Relaxed point defects in NiAgSn2 (P-3m1)

Each is one defect in a periodic cell, named by the atoms that it adds and removes. Nearby atoms may have rearranged, and its site needn't be the most stable one. Unless it was free, the lattice is the bulk crystal's, which may come from another functional.

One Sn vacancy (Ag12Ni12Sn23), relaxed in r2SCAN:
47
Lattice="8.2129 0 -5.4294 -4.1065 7.1126 -5.4294 4.1065 7.1126 5.4294" pbc="T T T"
Ag 4.089 7.229 -8.206
Ag 6.166 3.55 -8.127
Sn 4.084 4.758 -6.547
Sn 2.035 8.291 -6.546
Sn 6.175 8.285 -6.546
Ni 4.117 7.108 -5.459
Ni 6.158 10.68 -5.459
Ni 2.059 3.564 -5.414
Ni 6.094 3.609 -5.438
Ni 0.005 7.109 -5.415
Ni 8.214 7.119 -5.415
Ni 8.2 14.142 -5.438
Sn 4.106 9.483 -4.365
Sn 4.119 2.384 -4.303
Sn -2.071 5.932 -4.303
Sn 2.076 5.937 -4.345
Sn 6.177 5.941 -4.3
Sn 0.003 9.461 -4.3
Sn 8.193 9.498 -4.345
Sn 6.139 13.048 -4.3
Ag 6.269 3.513 -2.776
Ag 10.174 3.483 -2.776
Ag 2.044 3.554 -2.697
Ag 0.031 7.013 -2.683
Ag 4.119 7.139 -2.716
Ag 8.284 7.189 -2.683
Ag 2.069 10.645 -2.716
Ag 6.131 10.667 -2.716
Sn 4.132 4.753 -1.118
Sn 8.216 4.761 -1.116
Sn 2.059 8.288 -1.075
Sn 6.166 8.308 -1.075
Sn -0.003 11.826 -1.118
Sn 4.095 11.855 -1.075
Sn 1.973 1.219 -0.935
Sn 0.011 4.655 -0.935
Sn 10.336 8.35 -0.935
Ni 6.151 3.549 -0.03
Ni 2.132 3.587 -0.009
Ni 4.11 7.104 0.016
Ni 8.207 7.11 0.014
Ni 2.044 10.67 0.016
Sn 2.058 5.91 1.127
Sn 6.157 5.902 1.085
Sn 4.106 9.483 1.101
Ag 4.109 7.122 2.732
Ag 8.111 7.136 2.746
